Relaxed structures from a DFT study of CHC adsorbed on Ru(10-11)

They can include metastable forms and reference structures, such as a clean host or a free molecule. Learned potentials proposed many of the starting structures, and made any amorphous part.

A slab (C2HRu56), relaxed in rev-vdW-DF2 with the first 28 atoms held:
59
Lattice="9.7555 0 0 -4.8777 9.4871 0 0 0 22.5" pbc="T T F"
Ru 3.493 0 6
Ru 8.371 1.355 6
Ru 3.493 2.711 6
Ru -1.385 4.066 6
Ru 3.493 5.421 6
Ru -1.385 6.777 6
Ru 3.493 8.132 6
Ru 0.866 0 6.343
Ru 5.743 1.355 6.343
Ru 0.866 2.711 6.343
Ru 5.744 4.066 6.343
Ru 0.866 5.421 6.343
Ru 5.744 6.777 6.343
Ru 0.866 8.132 6.343
Ru 7.241 0 8.058
Ru 2.363 1.355 8.058
Ru 7.241 2.711 8.058
Ru 2.363 4.066 8.058
Ru -2.515 5.421 8.058
Ru 2.363 6.777 8.058
Ru -2.515 8.132 8.058
Ru 4.614 0 8.401
Ru -0.264 1.355 8.401
Ru 4.614 2.711 8.401
Ru -0.264 4.066 8.401
Ru 4.614 5.421 8.401
Ru -0.264 6.777 8.401
Ru 4.614 8.132 8.401
Ru 1.227 0.013 10.144
Ru 6.108 4.068 10.142
Ru 1.215 5.428 10.138
Ru 6.117 6.782 10.15
Ru 1.216 8.136 10.139
Ru 6.084 1.36 10.153
Ru 1.21 2.72 10.153
Ru 8.346 0.002 10.482
Ru 3.469 1.363 10.494
Ru 8.347 2.712 10.494
Ru 3.47 4.074 10.48
Ru -1.405 5.424 10.49
Ru 3.468 6.782 10.45
Ru -1.406 8.138 10.491
Ru 0.133 1.362 12.143
Ru 5.013 2.72 12.142
Ru 0.116 6.779 12.144
Ru 5.005 0.001 12.153
Ru 0.13 4.077 12.152
Ru 5.026 5.433 12.174
Ru 5.024 8.134 12.173
Ru 2.364 0.041 12.436
Ru 7.214 1.35 12.422
Ru 2.339 2.723 12.424
Ru 7.243 4.035 12.437
Ru 2.341 5.411 12.476
Ru -2.492 6.784 12.469
Ru 2.338 8.149 12.469
C 3.74 6.773 13.292
C 5.022 6.792 13.836
H 5.377 6.796 14.869

A slab (C2HRu56), relaxed in rev-vdW-DF2 with the first 28 atoms held:
59
Lattice="9.7555 0 0 -4.8777 9.4871 0 0 0 22.5" pbc="T T F"
Ru 3.493 0 6
Ru 8.371 1.355 6
Ru 3.493 2.711 6
Ru -1.385 4.066 6
Ru 3.493 5.421 6
Ru -1.385 6.777 6
Ru 3.493 8.132 6
Ru 0.866 0 6.343
Ru 5.743 1.355 6.343
Ru 0.866 2.711 6.343
Ru 5.744 4.066 6.343
Ru 0.866 5.421 6.343
Ru 5.744 6.777 6.343
Ru 0.866 8.132 6.343
Ru 7.241 0 8.058
Ru 2.363 1.355 8.058
Ru 7.241 2.711 8.058
Ru 2.363 4.066 8.058
Ru -2.515 5.421 8.058
Ru 2.363 6.777 8.058
Ru -2.515 8.132 8.058
Ru 4.614 0 8.401
Ru -0.264 1.355 8.401
Ru 4.614 2.711 8.401
Ru -0.264 4.066 8.401
Ru 4.614 5.421 8.401
Ru -0.264 6.777 8.401
Ru 4.614 8.132 8.401
Ru 1.203 0.005 10.099
Ru 6.104 1.363 10.148
Ru 1.233 5.424 10.129
Ru 6.099 6.797 10.14
Ru 1.218 2.711 10.155
Ru 6.094 4.08 10.16
Ru 1.236 8.132 10.157
Ru 8.351 0.013 10.476
Ru 3.477 1.349 10.504
Ru 8.34 2.722 10.484
Ru 3.475 4.063 10.487
Ru -1.405 5.438 10.492
Ru 3.472 6.779 10.481
Ru -1.409 8.145 10.471
Ru 0.148 1.35 12.139
Ru 5.02 2.741 12.149
Ru 0.132 4.066 12.135
Ru 5.01 5.442 12.146
Ru 5.037 8.148 12.127
Ru 4.992 0.018 12.21
Ru 0.147 6.778 12.196
Ru 7.234 1.365 12.43
Ru 2.336 2.741 12.428
Ru 7.22 4.067 12.431
Ru 2.33 5.43 12.425
Ru 2.404 8.151 12.438
Ru 2.348 0.06 12.546
Ru -2.515 6.724 12.49
C -1.113 7.95 13.355
C -1.013 9.18 13.961
H 3.979 0.062 14.979

A slab (C2HRu56), relaxed in rev-vdW-DF2 with the first 28 atoms held:
59
Lattice="9.7555 0 0 -4.8777 9.4871 0 0 0 22.5" pbc="T T F"
Ru 3.493 0 6
Ru 8.371 1.355 6
Ru 3.493 2.711 6
Ru -1.385 4.066 6
Ru 3.493 5.421 6
Ru -1.385 6.777 6
Ru 3.493 8.132 6
Ru 0.866 0 6.343
Ru 5.743 1.355 6.343
Ru 0.866 2.711 6.343
Ru 5.744 4.066 6.343
Ru 0.866 5.421 6.343
Ru 5.744 6.777 6.343
Ru 0.866 8.132 6.343
Ru 7.241 0 8.058
Ru 2.363 1.355 8.058
Ru 7.241 2.711 8.058
Ru 2.363 4.066 8.058
Ru -2.515 5.421 8.058
Ru 2.363 6.777 8.058
Ru -2.515 8.132 8.058
Ru 4.614 0 8.401
Ru -0.264 1.355 8.401
Ru 4.614 2.711 8.401
Ru -0.264 4.066 8.401
Ru 4.614 5.421 8.401
Ru -0.264 6.777 8.401
Ru 4.614 8.132 8.401
Ru 6.113 4.076 10.131
Ru 1.239 8.136 10.131
Ru 1.231 0.006 10.158
Ru 6.1 1.362 10.165
Ru 1.231 2.717 10.161
Ru 1.219 5.422 10.152
Ru 6.099 6.788 10.154
Ru 8.356 0.004 10.475
Ru 3.463 1.359 10.466
Ru -1.398 2.719 10.476
Ru 3.495 4.066 10.48
Ru -1.409 5.438 10.481
Ru 3.47 6.771 10.48
Ru -1.382 8.14 10.479
Ru 0.102 1.362 12.143
Ru 0.105 4.074 12.142
Ru 5.005 5.438 12.141
Ru 0.131 6.777 12.142
Ru 4.987 8.136 12.139
Ru 5.035 0.027 12.203
Ru 5.034 2.694 12.204
Ru 7.277 1.362 12.434
Ru 7.213 4.079 12.429
Ru 2.332 5.419 12.421
Ru -2.544 6.785 12.427
Ru 2.338 8.133 12.43
Ru 2.32 2.791 12.496
Ru -2.557 9.419 12.493
C 3.878 1.36 13.307
C 2.691 1.352 13.996
H 2.364 1.36 15.035
